Relaxed structures: ScCu2N2I

Films of ScCu2N2I with (11-20) faces were cut to different thicknesses. Each has the bulk's composition, and bare surfaces. Indices refer to the conventional cell of the ordered crystal (P-6m2). The in-plane lattice was held at the bulk's, and all atoms relaxed.

ScCu2N2I (P-6m2), relaxed in PBEsol (VASP):
{"group": "P-6m2", "cell": {"a": 3.238, "c": 9.318}, "sites": [["Cu", "2h", "1/3", "2/3", 0.2813], ["I", "1c", "1/3", "2/3", 0], ["N", "2i", "2/3", "1/3", 0.3582], ["Sc", "1b", 0, 0, 0.5]]}

The (11-20) surface of ScCu2N2I (P-6m2), 4.8 Å film, relaxed in r2SCAN (VASP):
18
Lattice="9.4273 0 0 0 5.6584 0 0 0 16.2325" pbc="T T F"
I 0 1.135 5.624
Sc 4.714 3.237 6.474
N 3.383 4.721 6.677
N 6.044 4.721 6.677
Cu 2.291 0.619 6.804
Cu 7.137 0.619 6.804
Sc 4.714 0.158 8.116
N 3.274 1.89 8.116
N 6.154 1.89 8.116
Cu 2.535 3.665 8.116
Cu 6.893 3.665 8.116
I 0 3.895 8.116
Cu 2.291 0.619 9.429
Cu 7.137 0.619 9.429
N 3.383 4.721 9.556
N 6.044 4.721 9.556
Sc 4.714 3.237 9.759
I 0 1.135 10.608

The (11-20) surface of ScCu2N2I (P-6m2), 4.8 Å film, relaxed in PBEsol (VASP):
18
Lattice="9.3186 0 0 0 5.6077 0 0 0 16.2325" pbc="T T F"
I 0 1.168 5.748
Sc 4.659 3.167 6.5
N 3.362 4.678 6.659
N 5.957 4.678 6.659
Cu 2.27 0.599 6.826
Cu 7.048 0.599 6.826
Sc 4.659 0.154 8.116
N 3.239 1.881 8.116
N 6.079 1.881 8.116
Cu 2.517 3.659 8.116
Cu 6.802 3.659 8.116
I 0 3.853 8.116
Cu 2.27 0.599 9.407
Cu 7.048 0.599 9.407
N 3.362 4.678 9.573
N 5.957 4.678 9.573
Sc 4.659 3.167 9.732
I 0 1.168 10.485

The (11-20) surface of ScCu2N2I (P-6m2), 6.5 Å film, relaxed in r2SCAN (VASP):
24
Lattice="9.4273 0 0 0 5.6584 0 0 0 17.8487" pbc="T T F"
I 0 1.092 5.604
Sc 4.714 3.193 6.578
Cu 2.265 0.599 6.842
Cu 7.163 0.599 6.842
N 3.369 4.703 6.779
N 6.058 4.703 6.779
N 3.287 1.93 7.945
N 6.14 1.93 7.945
I 0 3.768 7.898
Sc 4.714 0.182 7.987
Cu 2.56 3.738 8.282
Cu 6.867 3.738 8.282
Cu 2.56 0.909 9.566
Cu 6.867 0.909 9.566
Sc 4.714 3.011 9.861
N 3.287 4.76 9.903
N 6.14 4.76 9.903
I 0 0.939 9.951
Cu 2.265 3.429 11.007
Cu 7.163 3.429 11.007
N 3.369 1.874 11.07
N 6.058 1.874 11.07
Sc 4.714 0.364 11.271
I 0 3.921 12.244

The (11-20) surface of ScCu2N2I (P-6m2), 6.5 Å film, relaxed in PBEsol (VASP):
24
Lattice="9.3186 0 0 0 5.6077 0 0 0 17.8487" pbc="T T F"
I 0 1.13 5.745
Sc 4.659 3.138 6.587
N 3.331 4.653 6.755
N 5.987 4.653 6.755
Cu 2.248 0.584 6.886
Cu 7.071 0.584 6.886
Sc 4.659 0.162 8.003
N 3.26 1.917 7.959
N 6.059 1.917 7.959
I 0 3.736 7.966
Cu 2.55 3.718 8.285
Cu 6.769 3.718 8.285
Cu 2.55 0.914 9.564
Cu 6.769 0.914 9.564
Sc 4.659 2.965 9.846
I 0 0.932 9.882
N 3.26 4.721 9.889
N 6.059 4.721 9.889
Cu 2.248 3.387 10.963
Cu 7.071 3.387 10.963
N 3.331 1.849 11.093
N 5.987 1.849 11.093
Sc 4.659 0.335 11.262
I 0 3.934 12.104

The (11-20) surface of ScCu2N2I (P-6m2), 8.1 Å film, relaxed in r2SCAN (VASP):
30
Lattice="9.4273 0 0 0 5.6584 0 0 0 19.465" pbc="T T F"
I 0 1.162 5.691
Sc 4.714 3.177 6.563
N 3.374 4.688 6.769
N 6.053 4.688 6.769
Cu 2.333 0.632 6.891
Cu 7.094 0.632 6.891
I 0 3.786 7.74
Sc 4.714 0.079 8.084
N 3.348 1.932 8.053
N 6.08 1.932 8.053
Cu 2.519 3.712 8.269
Cu 6.909 3.712 8.269
I 0 0.824 9.732
Cu 2.588 0.997 9.732
Cu 6.839 0.997 9.732
Sc 4.714 2.855 9.732
N 3.382 4.752 9.732
N 6.045 4.752 9.732
Cu 2.519 3.712 11.196
Cu 6.909 3.712 11.196
Sc 4.714 0.079 11.381
N 3.348 1.932 11.412
N 6.08 1.932 11.412
I 0 3.786 11.725
Cu 2.333 0.632 12.574
Cu 7.094 0.632 12.574
N 3.374 4.688 12.696
N 6.053 4.688 12.696
Sc 4.714 3.177 12.902
I 0 1.162 13.774

The (11-20) surface of ScCu2N2I (P-6m2), 8.1 Å film, relaxed in PBEsol (VASP):
30
Lattice="9.3186 0 0 0 5.6077 0 0 0 19.465" pbc="T T F"
I 0 1.207 5.845
Sc 4.659 3.129 6.58
N 3.332 4.636 6.759
N 5.987 4.636 6.759
Cu 2.306 0.611 6.922
Cu 7.013 0.611 6.922
I 0 3.76 7.798
Sc 4.659 0.074 8.096
N 3.309 1.906 8.056
N 6.01 1.906 8.056
Cu 2.513 3.68 8.289
Cu 6.806 3.68 8.289
I 0 0.789 9.732
Cu 2.566 1.012 9.732
Cu 6.753 1.012 9.732
Sc 4.659 2.826 9.732
N 3.351 4.731 9.732
N 5.968 4.731 9.732
Cu 2.513 3.68 11.176
Cu 6.806 3.68 11.176
Sc 4.659 0.074 11.369
N 3.309 1.906 11.409
N 6.01 1.906 11.409
I 0 3.76 11.667
Cu 2.306 0.611 12.543
Cu 7.013 0.611 12.543
N 3.332 4.636 12.706
N 5.987 4.636 12.706
Sc 4.659 3.129 12.885
I 0 1.207 13.62

The (11-20) surface of ScCu2N2I (P-6m2), 9.7 Å film, relaxed in r2SCAN (VASP):
36
Lattice="9.4273 0 0 0 5.6584 0 0 0 21.0812" pbc="T T F"
I 0 1.278 5.667
Sc 4.714 3.174 6.567
N 3.372 4.688 6.771
N 6.055 4.688 6.771
Cu 2.348 0.643 6.861
Cu 7.079 0.643 6.861
I 0 3.839 7.689
N 3.347 1.928 8.033
N 6.08 1.928 8.033
Sc 4.714 0.085 8.076
Cu 2.548 3.71 8.28
Cu 6.879 3.71 8.28
I 0 0.718 9.582
Cu 2.596 0.962 9.695
Cu 6.832 0.962 9.695
Sc 4.714 2.856 9.764
N 3.378 4.728 9.801
N 6.049 4.728 9.801
Sc 4.714 0.027 11.317
N 3.378 1.899 11.28
N 6.049 1.899 11.28
Cu 2.596 3.791 11.386
Cu 6.832 3.791 11.386
I 0 3.548 11.499
Cu 2.548 0.881 12.801
Cu 6.879 0.881 12.801
Sc 4.714 2.914 13.005
N 3.347 4.757 13.049
N 6.08 4.757 13.049
I 0 1.01 13.392
Cu 2.348 3.472 14.22
Cu 7.079 3.472 14.22
N 3.372 1.859 14.31
N 6.055 1.859 14.31
Sc 4.714 0.344 14.515
I 0 4.107 15.415

The (11-20) surface of ScCu2N2I (P-6m2), 9.7 Å film, relaxed in PBEsol (VASP):
36
Lattice="9.3186 0 0 0 5.6077 0 0 0 21.0812" pbc="T T F"
I 0 1.306 5.833
Sc 4.659 3.13 6.583
N 3.329 4.638 6.762
N 5.989 4.638 6.762
Cu 2.316 0.624 6.915
Cu 7.002 0.624 6.915
I 0 3.807 7.763
N 3.313 1.908 8.049
N 6.005 1.908 8.049
Sc 4.659 0.077 8.097
Cu 2.538 3.683 8.294
Cu 6.781 3.683 8.294
I 0 0.675 9.614
Cu 2.574 0.967 9.701
Cu 6.744 0.967 9.701
Sc 4.659 2.832 9.768
N 3.338 4.698 9.801
N 5.981 4.698 9.801
Sc 4.659 0.028 11.313
N 3.338 1.894 11.28
N 5.981 1.894 11.28
Cu 2.574 3.771 11.38
Cu 6.744 3.771 11.38
I 0 3.479 11.467
Cu 2.538 0.879 12.787
Cu 6.781 0.879 12.787
Sc 4.659 2.88 12.985
N 3.313 4.711 13.032
N 6.005 4.711 13.032
I 0 1.004 13.318
Cu 2.316 3.428 14.167
Cu 7.002 3.428 14.167
N 3.329 1.834 14.319
N 5.989 1.834 14.319
Sc 4.659 0.326 14.498
I 0 4.11 15.248
